Relaxed structures: Pnma SrCaSi(001) on F-43m InP(111)B

3 cells of SrCaSi(001) on 8 of InP(111)B, with [100] along [10-1]; the film is strained by +3.2% and −2.1% in the plane and +0.0% along its normal. The learned potential PET-MAD placed the film on the substrate, for up to three pairs of terminations. DFT then relaxed up to 6 Å on each side of the interface, with the rest of the substrate held and the rest of the film rigid, and the same atoms of each slab alone.

The interface (30 Ca, 56 In, 56 P, 30 Si and 30 Sr atoms), relaxed in r2SCAN+rVV10:
202
Lattice="8.3241 0 0 0 14.4177 0 0 0 57.6" pbc="T T F"
In 4.173 2.575 6.559
In 2.248 5.921 6.557
In 6.102 5.916 6.558
In 0.011 9.783 6.559
In 1.94 13.124 6.558
In 6.41 13.13 6.557
P 0.015 0.289 6.674
P 1.844 3.461 6.67
P 6.506 3.456 6.673
P 0.013 7.205 6.742
P 4.177 7.498 6.674
P 2.344 10.665 6.673
P 6.006 10.67 6.67
P 4.175 14.414 6.742
In 0.009 0.018 9.262
In 2.071 3.595 9.259
In 6.266 3.595 9.262
In 4.171 7.227 9.262
In 2.104 10.803 9.262
In 6.234 10.804 9.259
In 4.172 -0.001 9.352
In 0.01 7.208 9.352
P 2.083 1.206 10.15
P 4.169 4.805 10.131
P 6.245 8.415 10.15
P 0.007 12.014 10.131
P 6.259 1.204 10.15
P 0.007 4.796 10.15
P 2.097 8.413 10.15
P 4.169 12.005 10.15
In 2.081 1.202 12.69
In 6.243 1.202 12.69
In 0 4.806 12.69
In 4.162 4.806 12.69
In 2.081 8.41 12.69
In 6.243 8.41 12.69
In 0 12.015 12.69
In 4.162 12.015 12.69
P 0 2.403 13.54
P 4.162 2.403 13.54
P 2.081 6.007 13.54
P 6.243 6.007 13.54
P 0 9.612 13.54
P 4.162 9.612 13.54
P 2.081 13.216 13.54
P 6.243 13.216 13.54
In 0 2.403 16.089
In 4.162 2.403 16.089
In 2.081 6.007 16.089
In 6.243 6.007 16.089
In 0 9.612 16.089
In 4.162 9.612 16.089
In 2.081 13.216 16.089
In 6.243 13.216 16.089
P 0 0 16.938
P 4.162 0 16.938
P 2.081 3.604 16.938
P 6.243 3.604 16.938
P 0 7.209 16.938
P 4.162 7.209 16.938
P 2.081 10.813 16.938
P 6.243 10.813 16.938
In 0 0 19.487
In 4.162 0 19.487
In 2.081 3.604 19.487
In 6.243 3.604 19.487
In 0 7.209 19.487
In 4.162 7.209 19.487
In 2.081 10.813 19.487
In 6.243 10.813 19.487
P 2.081 1.202 20.337
P 6.243 1.202 20.337
P 0 4.806 20.337
P 4.162 4.806 20.337
P 2.081 8.41 20.337
P 6.243 8.41 20.337
P 0 12.015 20.337
P 4.162 12.015 20.337
In 2.081 1.202 22.885
In 6.243 1.202 22.885
In 0 4.806 22.885
In 4.162 4.806 22.885
In 2.081 8.41 22.885
In 6.243 8.41 22.885
In 0 12.015 22.885
In 4.162 12.015 22.885
P 0.016 2.379 23.746
P 0.003 9.62 23.69
P 2.087 13.209 23.692
P 6.232 13.227 23.676
P 4.154 2.41 23.754
P 2.076 5.994 23.763
P 6.24 6.018 23.754
P 4.148 9.605 23.784
In 0.028 9.56 26.217
In 2.085 13.162 26.223
In 6.112 13.301 26.186
In 0.071 2.267 26.298
In 4.105 2.384 26.307
In 1.992 5.958 26.321
In 6.267 6.048 26.323
In 4.035 9.476 26.351
P 6.311 3.586 27.062
P 6.181 10.859 27.084
P 4.036 0.036 27.269
P 0.011 7.264 27.324
P 8.305 14.211 27.259
P 4.073 7.072 27.391
P 2.028 10.837 27.356
P 2.032 3.58 27.489
In 8.168 11.88 28.666
Sr 6.111 8.479 29.116
In 7.897 3.704 29.215
Sr 4.698 3.837 29.665
Sr 5.248 13.308 29.727
Ca 1.868 1.158 29.982
Ca 1.895 6.396 30.043
Si 7.229 1.45 30.542
Ca 2.228 10.693 30.501
Si 7.28 5.904 30.605
Si 7.492 10.9 30.913
Ca 8.193 13.466 32.037
Ca 8.15 8.329 32.09
Si 2.938 13.309 32.068
Si 2.855 3.692 32.202
Ca 8.154 3.671 32.21
Si 2.839 8.419 32.284
Sr 5.137 6.082 32.846
Sr 5.158 1.386 32.854
Sr 5.205 10.869 32.946
Sr 1.07 10.906 34.123
Sr 1.188 1.319 34.197
Sr 1.201 6.064 34.187
Si 7.019 3.694 34.839
Si 7.019 8.5 34.839
Si 7.019 13.306 34.839
Ca 3.877 3.703 35.18
Ca 3.877 8.509 35.18
Ca 3.877 13.315 35.18
Ca 6.322 1.29 36.496
Ca 6.322 6.096 36.496
Ca 6.322 10.902 36.496
Si 3.18 1.301 36.838
Si 3.18 6.107 36.838
Si 3.18 10.913 36.838
Sr 0.75 3.692 37.456
Sr 0.75 8.498 37.456
Sr 0.75 13.304 37.456
Sr 4.914 3.687 38.772
Sr 4.914 8.493 38.772
Sr 4.914 13.299 38.772
Si 7.344 1.297 39.389
Si 7.344 6.103 39.389
Si 7.344 10.909 39.389
Ca 2.161 1.291 39.731
Ca 2.161 6.097 39.731
Ca 2.161 10.903 39.731
Ca 8.037 3.703 41.051
Ca 8.037 8.509 41.051
Ca 8.037 13.315 41.051
Si 2.858 3.692 41.391
Si 2.858 8.498 41.391
Si 2.858 13.304 41.391
Sr 5.284 1.3 42.009
Sr 5.284 6.106 42.009
Sr 5.284 10.912 42.009
Sr 1.123 1.303 43.323
Sr 1.123 6.109 43.323
Sr 1.123 10.914 43.323
Si 7.019 3.694 43.942
Si 7.019 8.5 43.942
Si 7.019 13.306 43.942
Ca 3.877 3.703 44.283
Ca 3.877 8.509 44.283
Ca 3.877 13.315 44.283
Ca 6.322 1.29 45.599
Ca 6.322 6.096 45.599
Ca 6.322 10.902 45.599
Si 3.18 1.301 45.941
Si 3.18 6.107 45.941
Si 3.18 10.913 45.941
Sr 0.786 3.698 46.566
Sr 0.786 8.504 46.566
Sr 0.786 13.309 46.566
Sr 4.97 3.696 47.876
Sr 4.97 8.502 47.876
Sr 4.97 13.307 47.876
Si 7.298 1.294 48.615
Si 7.298 6.1 48.615
Si 7.298 10.906 48.615
Ca 2.091 1.293 48.799
Ca 2.091 6.099 48.799
Ca 2.091 10.905 48.799
Ca 8.261 3.695 50.242
Ca 8.261 8.501 50.242
Ca 8.261 13.306 50.242
Si 2.953 3.696 50.268
Si 2.953 8.502 50.268
Si 2.953 13.307 50.268
Sr 4.767 1.294 51.059
Sr 4.767 6.1 51.059
Sr 4.767 10.906 51.059

The strained slab of Pnma SrCaSi(001) alone (30 Ca, 30 Si and 30 Sr atoms), relaxed in r2SCAN+rVV10:
90
Lattice="8.3241 0 0 0 14.4177 0 0 0 34.56" pbc="T T F"
Sr 5.442 3.693 6.607
Sr 5.446 8.498 6.602
Sr 5.446 13.304 6.601
Ca 1.951 1.288 7.438
Si 7.252 1.287 7.407
Ca 1.95 6.096 7.438
Si 7.251 6.093 7.407
Ca 1.949 10.902 7.436
Si 7.253 10.899 7.408
Ca 8.111 3.69 8.877
Ca 8.111 8.495 8.877
Ca 8.111 13.302 8.879
Si 2.91 3.694 9.056
Si 2.908 8.501 9.059
Si 2.91 13.305 9.058
Sr 5.234 1.285 9.795
Sr 5.233 6.094 9.795
Sr 5.233 10.898 9.795
Sr 1.093 1.284 11.113
Sr 1.095 6.089 11.11
Sr 1.094 10.896 11.11
Si 7.026 3.683 11.739
Si 7.026 8.489 11.739
Si 7.026 13.295 11.739
Ca 3.883 3.693 12.079
Ca 3.883 8.498 12.079
Ca 3.883 13.304 12.079
Ca 6.329 1.28 13.396
Ca 6.329 6.085 13.396
Ca 6.329 10.891 13.396
Si 3.187 1.29 13.738
Si 3.187 6.096 13.738
Si 3.187 10.902 13.738
Sr 0.756 3.682 14.355
Sr 0.756 8.488 14.355
Sr 0.756 13.293 14.355
Sr 4.92 3.676 15.671
Sr 4.92 8.482 15.671
Sr 4.92 13.288 15.671
Si 7.35 1.286 16.289
Si 7.35 6.092 16.289
Si 7.35 10.898 16.289
Ca 2.167 1.28 16.63
Ca 2.167 6.086 16.63
Ca 2.167 10.892 16.63
Ca 8.044 3.692 17.95
Ca 8.044 8.498 17.95
Ca 8.044 13.304 17.95
Si 2.865 3.682 18.29
Si 2.865 8.488 18.29
Si 2.865 13.293 18.29
Sr 5.29 1.289 18.909
Sr 5.29 6.095 18.909
Sr 5.29 10.901 18.909
Sr 1.13 1.292 20.223
Sr 1.13 6.098 20.223
Sr 1.13 10.904 20.223
Si 7.026 3.683 20.842
Si 7.026 8.489 20.842
Si 7.026 13.295 20.842
Ca 3.883 3.693 21.182
Ca 3.883 8.498 21.182
Ca 3.883 13.304 21.182
Ca 6.329 1.28 22.499
Ca 6.329 6.085 22.499
Ca 6.329 10.891 22.499
Si 3.187 1.29 22.841
Si 3.187 6.096 22.841
Si 3.187 10.902 22.841
Sr 0.793 3.687 23.466
Sr 0.793 8.493 23.466
Sr 0.793 13.299 23.466
Sr 4.977 3.685 24.775
Sr 4.977 8.491 24.775
Sr 4.977 13.297 24.775
Si 7.304 1.283 25.515
Si 7.304 6.089 25.515
Si 7.304 10.895 25.515
Ca 2.098 1.282 25.698
Ca 2.098 6.088 25.698
Ca 2.098 10.894 25.698
Ca 8.268 3.684 27.141
Ca 8.268 8.49 27.141
Ca 8.268 13.296 27.141
Si 2.96 3.685 27.167
Si 2.96 8.491 27.167
Si 2.96 13.297 27.167
Sr 4.774 1.284 27.959
Sr 4.774 6.09 27.959
Sr 4.774 10.895 27.959

The interface (30 Ca, 56 In, 56 P, 30 Si and 30 Sr atoms), relaxed in r2SCAN+rVV10:
202
Lattice="8.3241 0 0 0 14.4177 0 0 0 60.48" pbc="T T F"
P 6.245 6.01 7.313
P 2.083 13.219 7.313
In 6.247 3.839 8.881
In 4.372 7.098 8.887
In 8.122 7.091 8.888
In 2.085 11.048 8.881
In 0.21 14.307 8.887
In 3.959 14.3 8.888
P 6.247 1.202 9.471
P 2.085 8.411 9.471
In 2.088 3.614 9.772
In 6.25 10.823 9.772
P 2.087 1.191 10.062
P 4.189 4.822 10.063
P 8.31 4.817 10.061
P 6.249 8.4 10.062
P 0.026 12.03 10.063
P 4.149 12.025 10.061
In 6.242 1.203 12.251
In 2.08 8.412 12.251
In 2.081 1.203 12.587
In 0.002 4.806 12.587
In 4.161 4.806 12.588
In 6.243 8.412 12.587
In 4.164 12.015 12.587
In 8.323 12.015 12.588
P 0 2.403 13.347
P 4.162 2.403 13.347
P 2.081 6.007 13.347
P 6.243 6.007 13.347
P 0 9.612 13.347
P 4.162 9.612 13.347
P 2.081 13.216 13.347
P 6.243 13.216 13.347
In 0 2.403 15.896
In 4.162 2.403 15.896
In 2.081 6.007 15.896
In 6.243 6.007 15.896
In 0 9.612 15.896
In 4.162 9.612 15.896
In 2.081 13.216 15.896
In 6.243 13.216 15.896
P 0 0 16.746
P 4.162 0 16.746
P 2.081 3.604 16.746
P 6.243 3.604 16.746
P 0 7.209 16.746
P 4.162 7.209 16.746
P 2.081 10.813 16.746
P 6.243 10.813 16.746
In 0 0 19.294
In 4.162 0 19.294
In 2.081 3.604 19.294
In 6.243 3.604 19.294
In 0 7.209 19.294
In 4.162 7.209 19.294
In 2.081 10.813 19.294
In 6.243 10.813 19.294
P 2.081 1.202 20.144
P 6.243 1.202 20.144
P 0 4.806 20.144
P 4.162 4.806 20.144
P 2.081 8.41 20.144
P 6.243 8.41 20.144
P 0 12.015 20.144
P 4.162 12.015 20.144
In 2.081 1.202 22.693
In 6.243 1.202 22.693
In 0 4.806 22.693
In 4.162 4.806 22.693
In 2.081 8.41 22.693
In 6.243 8.41 22.693
In 0 12.015 22.693
In 4.162 12.015 22.693
P 0 2.403 23.542
P 4.162 2.403 23.542
P 2.081 6.007 23.542
P 6.243 6.007 23.542
P 0 9.612 23.542
P 4.162 9.612 23.542
P 2.081 13.216 23.542
P 6.243 13.216 23.542
In 2.052 13.297 26.025
In 8.151 2.444 26.085
In 4.187 2.492 26.136
In 6.337 5.896 26.145
In 2.035 5.986 26.102
In 4.174 9.649 26.087
In 8.262 9.59 26.114
In 6.203 13.155 26.077
P 4.158 0.033 26.805
P 4.212 7.188 26.756
P 2.046 10.871 26.761
P 1.978 3.562 26.855
P 8.252 14.411 26.852
P 0.038 7.227 27.103
P 6.217 10.803 27.122
P 6.194 3.61 27.29
In 4.243 7.304 29.227
In 2.35 11.396 29.181
In 1.309 3.393 29.301
In 3.932 14.022 29.272
In 8.181 14.232 29.357
In 0.723 7.366 29.63
In 6.735 10.526 29.671
P 1.971 1.022 30.195
In 6.854 3.476 30.167
P 2.475 5.492 30.289
P 2.65 9.074 30.291
P 6.053 0.72 30.493
P 6.569 8.128 30.582
P 0.24 12.007 30.614
Sr 3.877 2.501 31.846
Sr 3.869 11.95 31.991
Sr 3.834 7.131 32.341
Si 6.028 9.523 32.435
Si 6.081 4.723 32.5
Ca 0.902 9.644 32.502
Ca 0.864 4.798 32.594
Ca 0.854 14.404 32.601
Si 5.926 0.001 32.675
Ca 7.067 11.956 33.843
Ca 7.002 7.157 34.018
Ca 6.96 2.372 34.13
Si 1.679 2.406 34.43
Si 1.718 11.958 34.444
Si 1.597 7.208 34.503
Sr 4.107 4.652 35.108
Sr 4.087 9.596 35.141
Sr 4.035 14.397 35.074
Sr 0.014 9.578 36.325
Sr 8.32 14.335 36.325
Sr 0.029 4.773 36.355
Si 5.88 2.345 36.955
Si 5.88 7.151 36.955
Si 5.88 11.957 36.955
Ca 2.737 2.354 37.296
Ca 2.737 7.16 37.296
Ca 2.737 11.966 37.296
Ca 5.183 4.747 38.612
Ca 5.183 9.553 38.612
Ca 5.183 14.359 38.612
Si 2.04 4.758 38.954
Si 2.04 9.564 38.954
Si 2.04 14.37 38.954
Sr 7.934 2.344 39.572
Sr 7.934 7.149 39.572
Sr 7.934 11.955 39.572
Sr 3.774 2.338 40.888
Sr 3.774 7.144 40.888
Sr 3.774 11.95 40.888
Si 6.204 4.754 41.505
Si 6.204 9.559 41.505
Si 6.204 14.366 41.505
Ca 1.021 4.748 41.847
Ca 1.021 9.554 41.847
Ca 1.021 14.36 41.847
Ca 6.898 2.354 43.167
Ca 6.898 7.16 43.167
Ca 6.898 11.966 43.167
Si 1.719 2.344 43.507
Si 1.719 7.149 43.507
Si 1.719 11.955 43.507
Sr 4.144 4.757 44.125
Sr 4.144 9.563 44.125
Sr 4.144 14.369 44.125
Sr 8.308 4.759 45.44
Sr 8.308 9.565 45.44
Sr 8.308 14.371 45.44
Si 5.88 2.345 46.058
Si 5.88 7.151 46.058
Si 5.88 11.957 46.058
Ca 2.737 2.354 46.399
Ca 2.737 7.16 46.399
Ca 2.737 11.966 46.399
Ca 5.183 4.747 47.716
Ca 5.183 9.553 47.716
Ca 5.183 14.359 47.716
Si 2.04 4.758 48.057
Si 2.04 9.564 48.057
Si 2.04 14.37 48.057
Sr 7.971 2.349 48.683
Sr 7.971 7.155 48.683
Sr 7.971 11.96 48.683
Sr 3.831 2.347 49.992
Sr 3.831 7.152 49.992
Sr 3.831 11.958 49.992
Si 6.158 4.751 50.732
Si 6.158 9.557 50.732
Si 6.158 14.363 50.732
Ca 0.952 4.75 50.915
Ca 0.952 9.556 50.915
Ca 0.952 14.361 50.915
Si 1.813 2.347 52.384
Ca 7.121 2.346 52.358
Si 1.813 7.152 52.384
Ca 7.121 7.152 52.358
Si 1.813 11.958 52.384
Ca 7.121 11.957 52.358
Sr 3.627 4.751 53.175
Sr 3.627 9.557 53.175
Sr 3.627 14.363 53.175
